Relaxed structures: C2/m TiO(20-1) on Fm-3m TiN(100)

1 cell of TiO(20-1) on 3 of TiN(100), with [010] along [001]; the film is strained by +2.5% and +1.2% in the plane and −1.0% along its normal. The learned potential PET-MAD placed the film on the substrate, for up to three pairs of terminations. DFT then relaxed up to 6 Å on each side of the interface, with the rest of the substrate held and the rest of the film rigid, and the same atoms of each slab alone.

The strained slab of C2/m TiO(20-1) alone (15 O and 15 Ti atoms), relaxed in r2SCAN+rVV10:
30
Lattice="2.9929 2.9929 0 -5.9858 2.9929 0 0 0 24" pbc="T T F"
O -0.016 3.016 6.774
O -3.067 3.077 6.825
Ti 1.424 1.575 7.141
Ti -1.52 4.518 7.133
Ti -1.546 1.553 7.17
Ti -0.085 0.091 8.925
Ti -2.967 2.973 8.998
O -1.526 1.531 9.093
O -4.469 4.475 9.114
O -1.546 4.545 9.086
O -0.01 0.016 11.044
Ti -1.526 1.532 11.093
Ti -4.468 4.474 11.135
Ti -1.492 4.491 11.102
O 0.014 2.987 11.163
Ti -3.032 3.039 12.992
O -1.519 1.533 13.131
O -1.448 4.449 13.121
O -4.483 4.479 13.122
Ti 0.065 2.94 13.264
O -3.001 3.011 15.094
Ti -1.523 1.526 15.188
Ti 1.491 1.506 15.168
Ti -1.446 4.447 15.18
O -2.971 5.97 15.186
Ti -0.082 3.086 17.074
Ti -2.874 5.848 17.136
O -1.357 1.357 17.22
O 1.418 1.58 17.233
O -1.503 4.495 17.216

The interface (18 N, 15 O and 33 Ti atoms), relaxed in r2SCAN+rVV10:
66
Lattice="2.9929 2.9929 0 -5.9858 2.9929 0 0 0 38.4" pbc="T T F"
N -5.984 2.993 7.632
N -2.991 2.993 7.632
N 0.001 2.992 7.632
Ti -1.496 1.494 7.814
Ti -4.489 4.487 7.814
Ti -1.496 4.487 7.814
N -1.497 1.495 9.795
Ti -2.995 2.991 9.815
Ti -0.002 2.991 9.815
Ti 2.991 2.991 9.815
N -4.49 4.488 9.795
N -1.497 4.488 9.795
Ti -1.499 1.496 11.895
Ti 1.494 1.496 11.895
N -2.993 2.992 11.925
N 0 2.992 11.925
N 2.992 2.992 11.925
Ti -1.499 4.489 11.895
N -1.501 1.499 14.018
N 1.495 1.497 14.017
Ti -2.993 2.991 14.043
Ti -0.003 2.995 14.046
N -1.5 4.491 13.992
Ti -0.005 0.004 14.059
Ti -1.496 1.493 16.146
Ti 1.479 1.513 16.139
Ti -1.492 4.484 16.092
N -3.002 3 16.158
N -0.008 2.997 16.159
N -2.99 5.981 16.163
N -1.492 1.491 18.227
Ti -0.06 3.051 18.245
N -1.507 4.499 18.223
Ti -2.939 5.931 18.228
N 1.483 1.508 18.272
Ti -3.004 3.003 18.263
O -0.099 0.101 20.338
Ti -1.626 1.625 20.255
O 0.068 2.925 20.349
O -3.006 3.005 20.341
Ti -4.408 4.41 20.39
O -1.484 1.486 22.326
Ti 0.051 2.943 22.41
Ti -3.017 3.019 22.373
O -1.458 4.453 22.429
Ti -2.962 5.955 22.38
Ti 1.479 1.516 24.244
O 0.052 2.942 24.411
O -3.001 3.001 24.41
O -2.886 5.881 24.414
Ti -1.372 4.366 24.546
Ti -2.919 2.911 26.431
Ti 0.056 2.943 26.417
O -4.424 4.43 26.354
Ti -2.894 5.894 26.449
O -1.405 1.41 26.488
O -2.901 2.906 28.454
O 0.044 2.95 28.457
Ti -1.463 4.461 28.522
O -2.923 5.919 28.456
Ti -1.378 1.383 28.607
Ti 0.095 2.876 30.447
Ti -2.97 2.972 30.42
Ti -2.926 5.92 30.383
O -1.398 4.4 30.735
O -4.441 4.444 30.768

The strained slab of C2/m TiO(20-1) alone (15 O and 15 Ti atoms), relaxed in r2SCAN+rVV10:
30
Lattice="2.9929 2.9929 0 -5.9858 2.9929 0 0 0 24" pbc="T T F"
O -0.196 0.206 6.786
O 0.06 2.942 6.764
O -3.033 3.043 6.768
Ti -1.671 1.679 6.867
Ti -4.426 4.437 6.954
Ti -0.017 0.024 8.831
O -1.557 1.566 8.84
Ti -0.025 3.028 8.81
Ti -3.088 3.098 8.805
O -1.515 4.517 8.929
Ti 1.408 1.594 10.72
O -0.012 3.014 10.866
O -3.084 3.092 10.877
O -2.938 5.941 10.876
Ti -1.423 4.425 11.044
O 1.49 1.516 12.822
Ti -5.958 2.98 12.916
Ti -2.99 2.99 12.899
Ti -0.016 3.022 12.884
O -1.476 1.489 12.955
O -0.001 0.013 14.924
O -2.972 2.985 14.922
O -0.027 3.029 14.924
Ti -1.535 4.54 14.99
Ti -1.449 1.462 15.075
Ti -0.004 0.013 16.851
Ti 0.024 2.955 16.915
Ti -3.041 3.051 16.888
O 1.474 1.53 17.236
O -1.469 4.479 17.203
